Relaxed structures: P-6m2 NbN(10-10) on R-3m CaCN2(01-12)

9 cells of NbN(10-10) on 4 of CaCN2(01-12), with [1-21-9] along [4-1-3-1]; the film is strained by +3.8% and −0.3% in the plane and −0.9% along its normal. The learned potential PET-MAD placed the film on the substrate, for up to three pairs of terminations. DFT then relaxed up to 6 Å on each side of the interface, with the rest of the substrate held and the rest of the film rigid, and the same atoms of each slab alone.

The strained slab of P-6m2 NbN(10-10) alone (45 N and 45 Nb atoms), relaxed in r2SCAN+rVV10:
90
Lattice="7.3338 5.3789 0 -7.3338 5.3789 0 0 0 24" pbc="T T F"
N 0.709 1.847 6.684
N -1.735 3.64 6.684
N 2.339 4.238 6.684
N 6.413 4.836 6.684
N -4.18 5.433 6.684
N -0.106 6.031 6.684
N 3.969 6.629 6.684
N -2.55 7.824 6.684
N 1.524 8.422 6.684
Nb -1.328 1.549 7.254
Nb 2.746 2.147 7.254
Nb -3.773 3.342 7.253
Nb 0.301 3.94 7.253
Nb 4.376 4.537 7.253
Nb -6.218 5.135 7.253
Nb -2.143 5.733 7.253
Nb 1.931 6.33 7.254
Nb -0.513 8.123 7.254
N -0.513 2.744 9.011
N 3.561 3.342 9.011
N -2.958 4.537 9.011
N 1.117 5.135 9.011
N 5.191 5.733 9.011
N -5.402 6.33 9.011
N -1.328 6.928 9.011
N 2.746 7.526 9.011
N 0.302 9.318 9.011
Nb -0.106 0.652 9.831
Nb -2.55 2.445 9.831
Nb 1.524 3.043 9.831
Nb -4.995 4.238 9.831
Nb -0.92 4.836 9.831
Nb 3.154 5.434 9.831
Nb -3.365 6.629 9.831
Nb 0.709 7.226 9.831
Nb -1.735 9.019 9.831
N 0.71 1.847 11.523
N -1.734 3.64 11.523
N 2.34 4.238 11.523
N 6.414 4.836 11.523
N -4.179 5.433 11.523
N -0.105 6.031 11.523
N 3.97 6.629 11.523
N -2.549 7.824 11.523
N 1.525 8.421 11.523
Nb -1.331 1.549 12.363
Nb 2.743 2.147 12.363
Nb -3.775 3.342 12.363
Nb 0.299 3.94 12.363
Nb 4.373 4.538 12.363
Nb -6.22 5.135 12.363
Nb -2.146 5.733 12.363
Nb 1.929 6.331 12.363
Nb -0.516 8.124 12.363
N -0.516 2.746 14.05
N 3.558 3.344 14.05
N -2.961 4.539 14.05
N 1.114 5.137 14.05
N 5.188 5.734 14.05
N -5.405 6.332 14.05
N -1.331 6.93 14.05
N 2.743 7.527 14.05
N 0.299 9.32 14.05
Nb -0.11 0.654 14.903
Nb -2.554 2.447 14.903
Nb 1.52 3.045 14.903
Nb -4.999 4.24 14.903
Nb -0.925 4.838 14.903
Nb 3.15 5.436 14.903
Nb -3.369 6.631 14.903
Nb 0.705 7.229 14.903
Nb -1.74 9.022 14.903
N 0.706 1.849 16.594
N -1.739 3.642 16.594
N 2.335 4.24 16.594
N 6.41 4.837 16.594
N -4.183 5.435 16.594
N -0.109 6.033 16.594
N 3.965 6.63 16.594
N -2.554 7.826 16.594
N 1.521 8.423 16.594
Nb -1.331 1.556 17.375
Nb 2.744 2.154 17.375
Nb -3.775 3.349 17.375
Nb 0.299 3.947 17.375
Nb 4.374 4.545 17.375
Nb -6.22 5.142 17.375
Nb -2.145 5.74 17.375
Nb 1.929 6.338 17.375
Nb -0.516 8.13 17.375
